Relaxed structures: P63/mmc Mg(0001) on P63/mmc WS2(0001)

1 cell of Mg(0001) on 1 of WS2(0001), with [2-1-10] along [11-20]; the film is strained by +0.8% and +0.8% in the plane and −0.2% along its normal. The learned potential PET-MAD placed the film on the substrate, for up to three pairs of terminations. DFT then relaxed up to 6 Å on each side of the interface, with the rest of the substrate held and the rest of the film rigid, and the same atoms of each slab alone.

The interface (Mg5S8W4), relaxed in r2SCAN+rVV10:
17
Lattice="3.1674 0 0 -1.5837 2.7431 0 0 0 48" pbc="T T F"
S 1.585 0.913 6.699
W -0.001 1.827 8.261
S 1.584 0.914 9.823
S 0 1.829 12.876
W 1.584 0.914 14.438
S 0 1.829 15.999
S 1.584 0.914 19.085
W 0 1.829 20.647
S 1.584 0.914 22.209
S -0.002 1.84 25.247
W 1.583 0.925 26.81
S -0.003 1.841 28.393
Mg 0.009 1.845 31.091
Mg 0.015 0.015 33.68
Mg 0.009 1.848 36.265
Mg 0.011 0.018 38.853
Mg 0.01 1.848 41.46

The strained slab of P63/mmc Mg(0001) alone (Mg5), relaxed in r2SCAN+rVV10:
5
Lattice="3.1674 0 0 -1.5837 2.7431 0 0 0 24" pbc="T T F"
Mg 0.005 1.856 6.809
Mg 0.011 0.031 9.413
Mg 0.008 1.856 11.997
Mg 0.009 0.026 14.585
Mg 0.008 1.856 17.191
